Relaxed structures from a DFT study of the asymmetric 52.2° grain boundary (3 -4 0)/(2 -11 10) (Σ75) in CsCl-type OsAl

They can include metastable forms and reference structures, such as a clean host or a free molecule. Learned potentials proposed many of the starting structures, and made any amorphous part.

A form of the boundary (151 Al and 151 Os atoms), relaxed in r2SCAN:
302
Lattice="8.9927 0 0.0025 -2.9976 14.9879 -0.0016 3.7744 -5.1604 30.9097" pbc="T T T"
Os -0.002 7.497 0.003
Os 2.998 7.494 0
Al 1.49 5.406 0.36
Al 4.484 5.408 0.367
Al 7.487 5.406 0.362
Os -0.012 3.294 0.58
Os 2.988 3.298 0.584
Os 5.983 3.301 0.591
Al 1.502 1.196 0.844
Al 4.493 1.196 0.836
Al 7.481 1.19 0.816
Os 0.013 14.102 1.259
Os 3 14.09 1.259
Os 6 14.099 1.261
Al -1.465 11.992 1.505
Al 1.5 11.989 1.512
Al 4.503 11.987 1.513
Os 0.018 9.869 1.733
Os 2.998 9.87 1.736
Os 6.007 9.883 1.73
Al 1.492 7.784 2.128
Al 4.503 7.793 2.112
Al 7.484 7.789 2.121
Os -0.013 5.702 2.468
Os 2.98 5.705 2.464
Os 5.98 5.706 2.458
Al 1.471 3.596 2.671
Al 4.486 3.601 2.677
Al 7.485 3.598 2.678
Os -0.037 1.47 2.905
Os 3.017 1.492 2.939
Os 5.995 1.475 2.926
Al -1.452 14.402 3.401
Al 1.501 14.392 3.409
Al 4.495 14.385 3.398
Os 0.026 12.292 3.634
Os 3 12.296 3.597
Os 6.046 12.32 3.581
Al -1.467 10.166 3.77
Al 1.527 10.16 3.817
Al 4.499 10.183 3.782
Os -0.026 8.093 4.244
Os 3.014 8.082 4.224
Os 5.982 8.095 4.246
Al 1.466 6.038 4.592
Al 4.456 6.009 4.591
Al 7.47 6.043 4.583
Al 1.434 1.8 4.848
Os -0.039 3.909 4.805
Os 2.953 3.896 4.771
Os 5.98 3.92 4.759
Al 4.59 1.798 4.987
Al 7.416 1.771 4.984
Os 6.009 -0.314 5.535
Os 9.032 -0.265 5.53
Os 3.039 -0.222 5.644
Al 4.576 12.613 5.632
Al -1.441 12.636 5.75
Os 6.056 10.479 5.812
Al 1.525 12.611 5.755
Os 0.029 10.461 5.879
Os 3.064 10.49 5.899
Al 1.497 8.389 6.251
Al 4.52 8.417 6.372
Al 7.433 8.384 6.403
Al 4.407 4.146 6.745
Al 1.487 4.347 6.796
Al 7.429 4.367 6.776
Os 5.865 6.31 6.755
Os 2.843 1.998 6.889
Os -0.074 6.42 6.865
Os 2.991 6.416 6.896
Os 8.988 2.123 6.982
Os 6.051 2.151 7.243
Al 7.548 -0.001 7.614
Al 4.644 -0.079 7.824
Al 1.482 -0.014 7.846
Al -1.45 10.714 7.794
Al 1.568 10.734 7.794
Al 4.704 10.767 7.785
Os 3.193 12.787 7.855
Os 6.036 12.894 7.889
Os 0.092 12.809 7.975
Al 4.092 2.335 8.94
Os 1.364 2.928 8.95
Os 7.741 3.091 8.934
Os 5.591 4.468 8.933
Al 7.002 6.696 9.008
Os 4.399 7.174 9.028
Al 2.98 5.005 9.132
Os 0.407 5.429 9.105
Al 1.914 7.719 9.209
Os -0.471 8.711 9.166
Os 3.219 10.002 9.598
Al 5.897 9.248 9.674
Os 7.249 11.523 10.014
Al 0.712 10.872 10.091
Al 4.723 12.163 10.084
Os 2.214 13.025 10.105
Os 9.336 -0.708 10.199
Al 2.747 -1.45 10.401
Al 6.935 -0.061 10.564
Os 4.457 0.492 10.65
Al 2.001 1.259 10.752
Os 8.5 1.95 10.888
Al 5.932 2.698 10.959
Os 3.46 3.401 11.02
Os 7.483 4.842 11.009
Al 0.983 4.078 11.238
Al 4.909 5.545 11.198
Os 2.407 6.222 11.285
Al -0.059 6.94 11.286
Os 6.436 7.566 11.43
Al 3.938 8.295 11.515
Os 1.43 8.989 11.653
Al 7.908 9.647 11.742
Os 5.39 10.432 11.894
Al 2.845 11.135 11.971
Os 0.328 11.844 12.279
Al 6.814 12.605 12.277
Os 7.319 -1.784 12.371
Al 4.877 -1.071 12.621
Os 2.399 -0.358 12.645
Al 8.894 0.238 12.758
Os 6.422 1.042 12.81
Al 3.915 1.722 12.934
Os 1.407 2.381 13.039
Al 7.896 3.174 13.077
Os 5.409 3.837 13.174
Al 2.901 4.525 13.271
Os 0.4 5.259 13.353
Al 6.904 5.908 13.397
Os 4.408 6.616 13.481
Al 1.923 7.323 13.605
Os 8.413 7.985 13.663
Al 5.921 8.685 13.75
Os 3.418 9.411 13.864
Al 0.917 10.043 14.012
Os 7.4 10.807 14.058
Al 4.885 11.51 14.23
Os 2.381 12.178 14.355
Al 2.87 -2.024 14.542
Os 9.359 -1.381 14.609
Al 6.864 -0.667 14.702
Os 4.384 0.051 14.859
Al 1.879 0.715 14.962
Os 8.372 1.438 14.987
Al 5.883 2.134 15.116
Os 3.386 2.824 15.209
Al 0.889 3.521 15.27
Os 7.386 4.218 15.367
Al 4.889 4.913 15.454
Os 2.392 5.608 15.542
Al 8.889 6.305 15.639
Os 6.392 7.002 15.7
Al 3.895 7.692 15.792
Os 1.406 8.388 15.921
Al 7.899 9.111 15.947
Os 5.394 9.775 16.049
Al 2.914 10.493 16.207
Os 0.419 11.207 16.299
Al 6.908 11.85 16.367
Os 7.397 -2.352 16.554
Al 4.893 -1.684 16.679
Os 2.378 -0.981 16.85
Al 8.861 -0.217 16.897
Os 6.36 0.415 17.044
Al 3.857 1.141 17.159
Os 1.365 1.841 17.246
Al 7.855 2.503 17.304
Os 5.37 3.21 17.427
Al 2.874 3.918 17.511
Os 9.378 4.567 17.556
Al 6.877 5.301 17.638
Os 4.369 5.989 17.734
Al 1.883 6.652 17.831
Os 8.371 7.445 17.869
Al 5.863 8.104 17.974
Os 3.356 8.784 18.099
Al 0.885 9.588 18.15
Os 7.379 10.184 18.263
Al 4.901 10.897 18.287
Os 2.459 11.61 18.537
Al 2.964 -2.779 18.631
Os 9.45 -2.018 18.63
Al 6.933 -1.309 18.938
Os 4.388 -0.606 19.015
Al 1.871 0.179 19.166
Os 8.348 0.837 19.255
Al 5.84 1.531 19.394
Os 3.342 2.26 19.478
Al 9.838 2.886 19.622
Os 7.371 3.604 19.624
Al 4.869 4.281 19.71
Al 8.795 5.748 19.67
Os 2.295 4.984 19.9
Os 6.318 6.425 19.888
Al 3.846 7.128 19.949
Os 1.278 7.876 20.02
Al 7.777 8.567 20.156
Os 5.321 9.334 20.259
Al 2.843 9.887 20.344
Al 7.031 11.276 20.508
Os 0.442 10.534 20.71
Os 7.564 -3.199 20.803
Al 5.056 -2.337 20.825
Al 9.066 -1.046 20.817
Os 2.529 -1.697 20.895
Al 3.881 0.578 21.235
Os 6.559 -0.176 21.311
Os 10.249 1.115 21.742
Al 7.864 2.107 21.699
Os 9.371 4.397 21.803
Al 6.799 4.821 21.776
Os 5.379 2.652 21.88
Al 2.776 3.13 21.901
Os 4.187 5.358 21.976
Os 2.037 6.735 21.974
Os 8.415 6.898 21.959
Al 5.686 7.491 21.968
Os 9.686 -2.983 22.934
Os 3.742 -3.068 23.02
Os 6.585 -2.961 23.054
Al 2.235 -0.888 23.112
Al 5.074 -0.941 23.123
Al 8.21 -0.908 23.115
Al 8.297 9.84 23.062
Al 5.134 9.905 23.084
Al 2.23 9.827 23.295
Os 3.727 7.675 23.665
Os 0.79 7.703 23.927
Os 6.787 3.41 24.013
Os 9.852 3.406 24.044
Os 6.935 7.828 24.019
Al 2.349 5.459 24.132
Al 8.291 5.479 24.112
Os 3.913 3.516 24.153
Al 5.371 5.68 24.163
Al 2.345 1.442 24.505
Al 5.258 1.409 24.536
Al 8.281 1.437 24.657
Os 6.714 -0.664 25.009
Os 9.749 -0.635 25.03
Os 3.723 -0.653 25.096
Al 8.253 -2.785 25.153
Al 11.219 -2.81 25.159
Al 5.202 -2.787 25.276
Os 6.739 10.048 25.264
Os 0.746 10.091 25.379
Os 3.769 10.14 25.373
Al 5.189 8.028 25.921
Al 2.362 8.055 25.924
Os 3.798 5.906 26.149
Os 6.825 5.93 26.138
Os 9.817 5.917 26.104
Al 8.344 8.026 26.061
Al 2.308 3.783 26.326
Al 5.322 3.817 26.318
Al 8.312 3.788 26.316
Os 3.796 1.731 26.663
Os 6.764 1.744 26.685
Os 9.804 1.733 26.665
Al 5.279 -0.357 27.126
Al 8.251 -0.334 27.091
Al 11.245 -0.34 27.138
Os 3.732 -2.494 27.327
Os 6.778 -2.47 27.312
Os 9.752 -2.466 27.274
Al 5.283 -4.559 27.511
Al 8.277 -4.566 27.5
Al 11.23 -4.576 27.507
Os 6.761 8.334 27.97
Os 0.822 8.356 28
Os 3.783 8.351 27.983
Al 2.293 6.228 28.231
Al 5.292 6.225 28.231
Al 8.307 6.23 28.238
Os 6.798 4.121 28.444
Os 9.791 4.124 28.44
Os 3.798 4.12 28.451
Al 2.294 2.037 28.787
Al 5.275 2.033 28.796
Al 8.286 2.042 28.781
Os 3.771 -0.057 29.178
Os 6.78 -0.044 29.173
Os 9.76 -0.043 29.176
Al 5.275 -2.161 29.396
Al 8.278 -2.163 29.397
Al 11.243 -2.166 29.403
Os 3.779 -4.273 29.648
Os 6.778 -4.264 29.65
Os 9.765 -4.276 29.649
Al 2.297 8.636 30.092
Al 5.285 8.63 30.073
Al 8.276 8.63 30.065
Os 3.795 6.525 30.318
Os 6.79 6.528 30.324
Os 9.79 6.532 30.329
Al 2.291 4.42 30.546
Al 5.294 4.418 30.542
Al 8.288 4.42 30.548
Os 9.78 2.329 30.906

A form of the boundary (151 Al and 151 Os atoms), relaxed in r2SCAN:
302
Lattice="8.9927 0 0.0045 -2.9976 14.9879 0.0045 3.72 -5.0846 30.8629" pbc="T T T"
Os -0.003 7.496 0.003
Al 1.491 5.405 0.356
Al 4.481 5.404 0.357
Al 7.485 5.402 0.357
Os -0.009 3.292 0.591
Os 2.984 3.296 0.592
Os 5.981 3.296 0.6
Al 7.483 1.191 0.835
Al 1.508 1.194 0.861
Al 4.484 1.195 0.855
Os 3 14.095 1.248
Os 0.013 14.1 1.253
Os 6.002 14.104 1.252
Al -1.469 11.992 1.489
Al 1.506 11.991 1.505
Al 4.505 11.993 1.501
Os 0.018 9.874 1.734
Os 3.002 9.879 1.739
Os 6.004 9.887 1.732
Al 1.497 7.788 2.119
Al 4.499 7.794 2.106
Al 7.48 7.787 2.113
Os 5.97 5.698 2.449
Os -0.012 5.702 2.452
Os 2.981 5.702 2.456
Al 1.471 3.592 2.691
Al 4.469 3.592 2.68
Al 7.492 3.592 2.678
Os -0.02 1.469 2.934
Os 5.988 1.474 2.943
Os 3.004 1.491 2.98
Al -1.446 14.408 3.412
Al 1.494 14.394 3.41
Al 4.501 14.392 3.389
Os 0.021 12.293 3.61
Os 3.015 12.304 3.586
Os 6.047 12.322 3.566
Al -1.465 10.17 3.764
Al 1.531 10.166 3.819
Al 4.495 10.187 3.787
Os -0.03 8.089 4.22
Os 3.015 8.081 4.217
Os 5.974 8.099 4.235
Al 7.46 6.032 4.543
Al 1.468 6.027 4.574
Al 4.447 6.006 4.591
Os 5.975 3.914 4.74
Os -0.045 3.907 4.803
Os 2.953 3.878 4.795
Al 1.421 1.792 4.948
Al 4.593 1.79 5.024
Al 7.437 1.755 4.98
Os 9.041 -0.271 5.523
Os 5.979 -0.336 5.554
Al 4.599 12.616 5.611
Os 3.094 -0.254 5.746
Al -1.442 12.628 5.727
Al 1.518 12.56 5.682
Os 6.062 10.476 5.806
Os 0.02 10.451 5.877
Os 3.073 10.488 5.914
Al 1.489 8.385 6.231
Al 4.512 8.411 6.374
Al 7.432 8.396 6.384
Al 4.441 4.149 6.729
Os 5.881 6.329 6.738
Al 1.454 4.363 6.801
Al 7.391 4.358 6.757
Os -0.101 6.411 6.767
Os 2.964 6.42 6.898
Os 2.881 2.027 6.969
Os 8.882 2.146 7.09
Os 6.101 2.123 7.19
Al 7.536 -0.027 7.617
Os 3.153 12.775 7.739
Al 1.494 0 7.845
Al -1.445 10.721 7.799
Al 1.534 10.683 7.793
Al 4.735 10.763 7.784
Os 0.159 12.837 7.919
Os 6.047 12.902 7.883
Os 4.754 -0.059 8.124
Al 4.212 2.442 8.923
Os 1.406 2.907 8.873
Os 5.564 4.598 8.906
Os 0.501 5.603 9.048
Al 7.064 6.696 9.018
Os 4.438 7.201 9.009
Al 7.805 3.426 9.081
Al 2.991 5.037 9.136
Os -0.455 8.733 9.146
Al 1.967 7.791 9.249
Os 3.211 10.104 9.593
Al 5.91 9.267 9.663
Os 7.22 11.582 10.002
Al 4.671 12.222 10.043
Os 2.128 12.949 10.019
Al 0.669 10.867 10.08
Os 9.261 -0.652 10.187
Al 2.733 -1.352 10.334
Al 6.774 -0.078 10.475
Os 4.393 0.637 10.609
Al 1.977 1.33 10.766
Os 8.488 1.83 10.796
Al 5.958 2.762 10.936
Os 3.43 3.443 11.022
Os 7.437 4.89 11.071
Al 0.913 4.095 11.151
Al 4.896 5.59 11.2
Os 2.406 6.253 11.299
Al -0.068 6.972 11.268
Os 6.426 7.622 11.432
Al 3.925 8.346 11.485
Os 1.415 9.018 11.652
Al 7.894 9.698 11.748
Os 5.382 10.492 11.864
Al 2.823 11.173 11.977
Os 0.298 11.901 12.23
Os 7.3 -1.733 12.342
Al 6.793 12.659 12.26
Al 4.847 -1.03 12.505
Os 2.374 -0.311 12.622
Al 8.864 0.309 12.763
Os 6.391 1.065 12.77
Al 3.891 1.775 12.932
Os 1.38 2.445 13.025
Al 7.89 3.17 13.016
Os 5.399 3.876 13.161
Al 2.885 4.572 13.263
Os 0.387 5.28 13.32
Al 6.89 5.952 13.387
Os 4.395 6.673 13.476
Al 1.898 7.352 13.584
Os 8.392 8.032 13.652
Al 5.892 8.748 13.745
Os 3.385 9.449 13.852
Al 0.884 10.111 13.98
Os 7.365 10.857 14.056
Al 4.852 11.549 14.205
Os 2.355 12.241 14.322
Al 2.843 -1.991 14.5
Os 9.331 -1.342 14.591
Al 6.842 -0.623 14.681
Os 4.364 0.074 14.809
Al 1.857 0.759 14.929
Os 8.353 1.488 14.983
Al 5.854 2.159 15.08
Os 3.36 2.871 15.188
Al 0.869 3.578 15.258
Os 7.36 4.247 15.327
Al 4.865 4.958 15.432
Os 2.37 5.669 15.536
Al 8.862 6.337 15.605
Os 6.37 7.045 15.675
Al 3.877 7.756 15.783
Os 1.377 8.427 15.88
Al 7.873 9.157 15.934
Os 5.366 9.841 16.054
Al 2.889 10.538 16.182
Os 0.4 11.257 16.272
Al 6.887 11.906 16.363
Os 7.375 -2.326 16.541
Al 4.879 -1.634 16.658
Os 2.365 -0.941 16.807
Al 8.846 -0.196 16.883
Os 6.346 0.467 17.011
Al 3.838 1.167 17.118
Os 1.339 1.884 17.211
Al 7.832 2.563 17.279
Os 5.335 3.243 17.387
Al 2.84 3.964 17.476
Os 9.344 4.635 17.543
Al 6.846 5.344 17.6
Os 4.331 6.04 17.702
Al 1.84 6.745 17.848
Os 8.35 7.471 17.838
Al 5.839 8.14 17.931
Os 3.34 8.851 18.093
Al 0.866 9.607 18.1
Os 7.356 10.226 18.241
Al 4.884 10.945 18.358
Os 2.431 11.649 18.521
Al 2.937 -2.744 18.603
Os 9.432 -1.985 18.633
Al 6.907 -1.258 18.886
Os 4.348 -0.576 18.999
Al 1.836 0.217 19.115
Os 8.316 0.897 19.211
Al 5.806 1.569 19.378
Os 3.304 2.293 19.431
Al 9.799 2.944 19.595
Os 7.324 3.663 19.564
Al 4.835 4.326 19.663
Al 8.818 5.821 19.712
Os 2.294 5.025 19.792
Os 6.3 6.472 19.842
Al 3.772 7.153 19.927
Os 1.242 8.086 20.067
Al 7.754 8.585 20.097
Os 5.338 9.279 20.254
Al 2.956 9.994 20.388
Al 6.997 11.267 20.529
Os 0.47 10.568 20.676
Os 7.602 -3.033 20.844
Al 5.06 -2.306 20.82
Al 9.061 -0.951 20.783
Os 2.511 -1.667 20.861
Al 3.821 0.648 21.2
Os 6.519 -0.189 21.27
Al 7.764 2.125 21.614
Os 10.186 1.182 21.717
Al 6.739 4.879 21.727
Al 2.667 3.22 21.845
Os 9.229 4.313 21.815
Al 1.926 6.49 21.782
Os 5.292 2.714 21.854
Al 5.518 7.474 21.94
Os 4.167 5.317 21.957
Os 8.324 7.009 21.99
Os 4.976 9.975 22.739
Os 9.571 -2.922 22.944
Os 3.684 -2.986 22.98
Al 8.236 9.915 23.018
Os 6.578 -2.86 23.124
Al 2.182 -0.805 23.06
Al 4.995 -0.847 23.079
Al 8.196 -0.767 23.07
Al 2.194 9.943 23.246
Os 3.63 7.793 23.673
Os 0.849 7.77 23.773
Os 6.85 7.889 23.894
Os 6.766 3.495 23.965
Os 9.831 3.504 24.096
Os 3.849 3.587 24.125
Al 2.339 5.558 24.106
Al 8.276 5.553 24.062
Al 5.289 5.766 24.134
Al 2.298 1.52 24.479
Al 5.219 1.505 24.489
Al 8.241 1.531 24.632
Os 6.657 -0.572 24.949
Os 9.71 -0.536 24.986
Al 11.173 -2.712 25.136
Os 3.669 -0.561 25.057
Os 6.636 10.17 25.117
Al 8.212 -2.645 25.181
Al 5.132 -2.7 25.252
Os 0.689 10.186 25.34
Os 3.752 10.251 25.309
Al 5.138 8.126 25.839
Al 8.309 8.123 25.915
Al 2.293 8.16 25.883
Os 3.756 6.001 26.123
Os 6.778 6.037 26.068
Os 9.776 6.008 26.06
Al 2.27 3.884 26.32
Al 5.284 3.909 26.272
Al 8.262 3.888 26.289
Os 3.756 1.817 26.628
Os 6.716 1.835 26.646
Os 9.761 1.827 26.643
Al 8.199 -0.25 27.044
Al 5.235 -0.272 27.077
Al 11.196 -0.254 27.099
Os 3.683 -2.407 27.298
Os 6.716 -2.389 27.277
Os 9.71 -2.377 27.253
Al 5.23 -4.477 27.474
Al 8.236 -4.478 27.453
Al 11.176 -4.492 27.451
Os 0.757 8.446 27.925
Os 3.742 8.442 27.92
Os 6.726 8.424 27.883
Al 2.239 6.323 28.185
Al 5.261 6.324 28.183
Al 8.259 6.323 28.172
Os 3.76 4.217 28.415
Os 6.749 4.213 28.407
Os 9.743 4.213 28.411
Al 8.234 2.128 28.744
Al 2.25 2.128 28.75
Al 5.232 2.122 28.758
Os 3.726 0.029 29.131
Os 6.728 0.037 29.124
Os 9.713 0.041 29.129
Al 5.225 -2.077 29.362
Al 8.224 -2.075 29.358
Al 11.199 -2.076 29.374
Os 3.728 -4.188 29.611
Os 6.73 -4.18 29.615
Os 9.718 -4.184 29.61
Al 2.247 8.724 30.028
Al 5.246 8.72 30.008
Al 8.223 8.722 30.002
Os 3.75 6.62 30.263
Os 6.747 6.62 30.271
Os 9.739 6.624 30.272
Al 2.245 4.513 30.506
Al 5.249 4.512 30.507
Al 8.239 4.511 30.507
Os 6.718 2.409 30.863
Os 9.733 2.419 30.86

A form of the boundary (151 Al and 151 Os atoms), relaxed in r2SCAN:
302
Lattice="8.9927 0 0.0026 -2.9976 14.9879 0.0078 3.7297 -5.0827 30.8616" pbc="T T T"
Os -0.003 7.496 0.003
Al 1.491 5.405 0.356
Al 4.481 5.404 0.357
Al 7.485 5.403 0.358
Os -0.009 3.292 0.592
Os 2.984 3.296 0.593
Os 5.981 3.296 0.601
Al 7.483 1.191 0.837
Al 1.508 1.194 0.862
Al 4.485 1.196 0.856
Os 3 14.095 1.248
Os 0.013 14.1 1.252
Os 6.003 14.104 1.251
Al -1.469 11.992 1.488
Al 1.505 11.991 1.504
Al 4.506 11.993 1.5
Os 0.017 9.874 1.734
Os 3.002 9.879 1.739
Os 6.005 9.887 1.731
Al 1.497 7.788 2.119
Al 4.499 7.794 2.106
Al 7.48 7.787 2.112
Os 5.97 5.698 2.449
Os -0.012 5.702 2.452
Os 2.981 5.703 2.457
Al 1.472 3.592 2.692
Al 4.47 3.592 2.68
Al 7.492 3.593 2.679
Os -0.019 1.47 2.935
Os 5.989 1.474 2.946
Os 3.004 1.492 2.98
Al -1.446 14.408 3.411
Al 1.494 14.394 3.409
Al 4.501 14.393 3.388
Os 0.02 12.294 3.61
Os 3.015 12.305 3.585
Os 6.048 12.323 3.564
Al -1.465 10.17 3.765
Al 1.529 10.166 3.817
Al 4.497 10.187 3.784
Os -0.031 8.088 4.22
Os 3.015 8.081 4.217
Os 5.975 8.098 4.234
Al 7.46 6.031 4.543
Al 1.468 6.028 4.574
Al 4.447 6.007 4.592
Os 5.974 3.914 4.741
Os -0.044 3.907 4.803
Os 2.953 3.879 4.795
Al 1.422 1.791 4.951
Al 4.591 1.79 5.026
Al 7.439 1.756 4.983
Os 9.041 -0.272 5.521
Os 5.979 -0.335 5.553
Al 4.598 12.616 5.61
Os 3.094 -0.256 5.745
Al -1.442 12.628 5.728
Al 1.519 12.561 5.682
Os 6.061 10.477 5.806
Os 0.021 10.452 5.879
Os 3.073 10.488 5.907
Al 1.488 8.385 6.231
Al 4.514 8.411 6.373
Al 7.432 8.397 6.385
Al 4.44 4.15 6.73
Os 5.883 6.329 6.739
Al 1.455 4.364 6.801
Al 7.392 4.357 6.755
Os -0.101 6.412 6.768
Os 2.965 6.422 6.899
Os 2.879 2.028 6.973
Os 8.884 2.145 7.094
Os 6.1 2.124 7.192
Al 7.537 -0.026 7.616
Os 3.154 12.776 7.739
Al 1.495 -0.002 7.842
Al -1.446 10.722 7.799
Al 1.541 10.682 7.792
Al 4.73 10.761 7.782
Os 0.161 12.836 7.921
Os 6.046 12.9 7.882
Os 4.752 -0.059 8.119
Al 4.212 2.444 8.924
Os 1.407 2.914 8.876
Os 5.565 4.601 8.906
Os 0.506 5.604 9.048
Al 7.066 6.699 9.019
Os 4.44 7.206 9.01
Al 7.804 3.429 9.08
Al 2.994 5.041 9.136
Os -0.454 8.737 9.147
Al 1.968 7.795 9.249
Os 3.211 10.109 9.599
Al 5.91 9.272 9.664
Os 7.222 11.586 10.002
Al 4.673 12.225 10.043
Os 2.129 12.954 10.019
Al 0.671 10.872 10.079
Os 9.262 -0.648 10.185
Al 2.734 -1.348 10.334
Al 6.777 -0.074 10.476
Os 4.396 0.64 10.61
Al 1.98 1.334 10.766
Os 8.492 1.834 10.794
Al 5.96 2.766 10.936
Os 3.431 3.448 11.022
Os 7.439 4.894 11.07
Al 0.914 4.1 11.154
Al 4.898 5.594 11.199
Os 2.408 6.257 11.299
Al -0.067 6.976 11.268
Os 6.428 7.626 11.432
Al 3.927 8.35 11.487
Os 1.416 9.022 11.652
Al 7.896 9.702 11.747
Os 5.384 10.496 11.866
Al 2.825 11.178 11.979
Os 0.299 11.904 12.23
Os 7.302 -1.73 12.343
Al 6.795 12.664 12.259
Al 4.849 -1.026 12.506
Os 2.377 -0.307 12.623
Al 8.866 0.313 12.762
Os 6.392 1.068 12.77
Al 3.893 1.779 12.932
Os 1.382 2.448 13.025
Al 7.892 3.174 13.014
Os 5.401 3.88 13.161
Al 2.886 4.575 13.264
Os 0.388 5.285 13.321
Al 6.892 5.956 13.387
Os 4.397 6.676 13.476
Al 1.9 7.357 13.585
Os 8.393 8.036 13.652
Al 5.894 8.752 13.745
Os 3.386 9.453 13.853
Al 0.886 10.115 13.981
Os 7.366 10.86 14.055
Al 4.853 11.553 14.205
Os 2.357 12.245 14.323
Al 2.845 -1.987 14.5
Os 9.333 -1.338 14.591
Al 6.844 -0.619 14.681
Os 4.366 0.078 14.809
Al 1.859 0.762 14.929
Os 8.355 1.492 14.982
Al 5.855 2.163 15.08
Os 3.362 2.874 15.189
Al 0.871 3.582 15.257
Os 7.362 4.251 15.326
Al 4.867 4.962 15.432
Os 2.371 5.672 15.537
Al 8.863 6.341 15.606
Os 6.371 7.049 15.675
Al 3.878 7.76 15.784
Os 1.379 8.431 15.881
Al 7.875 9.161 15.934
Os 5.368 9.845 16.054
Al 2.89 10.542 16.182
Os 0.401 11.261 16.273
Al 6.889 11.91 16.363
Os 7.377 -2.322 16.54
Al 4.881 -1.63 16.658
Os 2.367 -0.937 16.808
Al 8.848 -0.192 16.882
Os 6.347 0.47 17.011
Al 3.84 1.171 17.118
Os 1.34 1.887 17.211
Al 7.834 2.567 17.278
Os 5.337 3.247 17.387
Al 2.842 3.967 17.477
Os 9.345 4.638 17.542
Al 6.848 5.348 17.599
Os 4.332 6.044 17.702
Al 1.842 6.749 17.849
Os 8.351 7.475 17.839
Al 5.84 8.144 17.932
Os 3.341 8.855 18.093
Al 0.868 9.61 18.102
Os 7.357 10.23 18.241
Al 4.885 10.949 18.358
Os 2.432 11.653 18.521
Al 2.939 -2.741 18.604
Os 9.434 -1.981 18.633
Al 6.909 -1.255 18.885
Os 4.35 -0.573 18.998
Al 1.838 0.221 19.117
Os 8.317 0.901 19.211
Al 5.807 1.573 19.377
Os 3.305 2.297 19.431
Al 9.8 2.948 19.596
Os 7.326 3.666 19.564
Al 4.836 4.329 19.664
Al 8.819 5.823 19.709
Os 2.295 5.029 19.793
Os 6.302 6.475 19.841
Al 3.774 7.157 19.927
Os 1.242 8.09 20.07
Al 7.754 8.589 20.097
Os 5.338 9.283 20.253
Al 2.957 9.997 20.388
Al 7 11.271 20.529
Os 0.471 10.572 20.679
Os 7.604 -3.031 20.844
Al 5.061 -2.302 20.82
Al 9.063 -0.948 20.784
Os 2.512 -1.663 20.862
Al 3.824 0.651 21.199
Os 6.522 -0.186 21.265
Al 7.766 2.128 21.614
Os 10.188 1.186 21.716
Al 6.739 4.882 21.727
Al 2.667 3.224 21.845
Os 9.228 4.319 21.816
Al 1.929 6.494 21.783
Os 5.294 2.717 21.854
Al 5.521 7.479 21.939
Os 4.169 5.322 21.958
Os 8.326 7.009 21.988
Os 4.982 9.982 22.745
Os 9.572 -2.913 22.943
Os 3.687 -2.977 22.982
Al 8.239 9.925 23.021
Os 6.58 -2.853 23.124
Al 2.187 -0.799 23.062
Al 5.004 -0.838 23.082
Al 8.193 -0.759 23.072
Al 2.196 9.95 23.248
Os 3.633 7.799 23.671
Os 0.849 7.778 23.77
Os 6.855 7.895 23.891
Os 6.769 3.501 23.965
Os 9.835 3.511 24.095
Os 3.851 3.594 24.125
Al 2.341 5.566 24.108
Al 8.278 5.559 24.063
Al 5.293 5.773 24.134
Al 2.302 1.526 24.479
Al 5.22 1.512 24.491
Al 8.246 1.538 24.632
Os 6.661 -0.565 24.957
Os 9.713 -0.529 24.985
Al 11.176 -2.704 25.136
Os 3.673 -0.554 25.058
Os 6.639 10.179 25.119
Al 8.215 -2.638 25.181
Al 5.135 -2.693 25.253
Os 0.692 10.195 25.342
Os 3.755 10.258 25.31
Al 5.143 8.133 25.837
Al 8.312 8.132 25.913
Al 2.295 8.168 25.881
Os 3.759 6.009 26.122
Os 6.781 6.044 26.068
Os 9.778 6.016 26.06
Al 2.274 3.892 26.321
Al 5.287 3.916 26.271
Al 8.266 3.896 26.289
Os 3.759 1.825 26.629
Os 6.719 1.842 26.646
Os 9.765 1.835 26.643
Al 8.205 -0.243 27.046
Al 5.236 -0.264 27.079
Al 11.199 -0.247 27.098
Os 3.686 -2.399 27.299
Os 6.719 -2.382 27.279
Os 9.713 -2.371 27.254
Al 5.232 -4.469 27.476
Al 8.24 -4.471 27.454
Al 11.179 -4.485 27.453
Os 3.745 8.449 27.918
Os 6.729 8.431 27.883
Os 9.753 8.453 27.928
Al 2.242 6.331 28.184
Al 5.264 6.331 28.183
Al 8.262 6.331 28.172
Os 3.764 4.225 28.414
Os 6.752 4.22 28.407
Os 9.745 4.221 28.412
Al 8.237 2.135 28.744
Al 2.254 2.136 28.751
Al 5.235 2.129 28.758
Os 3.728 0.036 29.133
Os 6.732 0.044 29.124
Os 9.717 0.049 29.13
Al 5.228 -2.07 29.363
Al 8.228 -2.068 29.359
Al 11.202 -2.069 29.375
Os 3.731 -4.181 29.613
Os 6.734 -4.172 29.615
Os 9.721 -4.177 29.612
Al 2.251 8.732 30.027
Al 5.249 8.727 30.007
Al 8.226 8.729 30.001
Os 3.753 6.627 30.262
Os 6.75 6.627 30.271
Os 9.743 6.631 30.272
Al 2.249 4.52 30.506
Al 5.252 4.519 30.507
Al 8.242 4.518 30.507
Os 6.727 2.411 30.862
Os 9.736 2.427 30.86
